Relaxed point defects in MnNa2Pt3 (R-3m)

Each is one defect in a periodic cell, named by the atoms that it adds and removes. Nearby atoms may have rearranged, and its site needn't be the most stable one. Unless it was free, the lattice is the bulk crystal's, which may come from another functional.

One Mn vacancy (Mn7Na16Pt24, net moment 4.6 μB), relaxed in r2SCAN:
47
Lattice="0 6.2466 -8.3737 -5.4179 -3.1243 -8.3745 0 6.2486 16.749" pbc="T T T"
Pt -4.092 3.89 -14.553
Pt -4.065 0.77 -10.447
Pt -2.701 3.129 -10.446
Pt -4.053 5.469 -10.444
Mn -2.709 1.561 -8.374
Na -2.606 4.745 -7.807
Pt -4.063 2.342 -6.28
Pt 0 4.714 -6.178
Pt -1.326 7.014 -6.178
Na -2.707 4.682 -4.757
Mn -2.709 -1.562 -4.187
Mn 0 3.123 -4.187
Na -2.707 1.565 -3.617
Na 0 6.246 -3.551
Pt -4.063 3.905 -2.094
Pt -1.353 3.894 -2.072
Pt -2.717 6.253 -2.071
Pt -1.365 8.593 -2.07
Na -2.606 1.502 -0.567
Na 0 6.244 -0.554
Mn -2.709 4.685 0
Na 0 3.009 0.565
Na -2.812 7.869 0.568
Pt -4.053 0.778 2.071
Pt -2.701 3.118 2.072
Pt -4.065 5.477 2.073
Pt -1.355 5.466 2.095
Pt 0 7.808 2.093
Na 0 3.123 3.619
Na -2.711 7.806 3.618
Mn -2.709 1.562 4.187
Mn 0 6.248 4.188
Na -2.711 4.689 4.758
Na 0 9.373 4.757
Pt -4.092 2.356 6.179
Pt 0 4.687 6.282
Pt -1.355 7.029 6.281
Na -2.812 4.626 7.808
Na 0 9.486 7.81
Mn 0 3.124 8.374
Na 0 6.252 8.929
Pt -1.365 3.902 10.445
Pt -2.717 6.242 10.447
Pt -1.353 8.601 10.448
Na 0 6.249 11.926
Pt -1.326 5.481 14.554
Pt 0 7.781 14.553
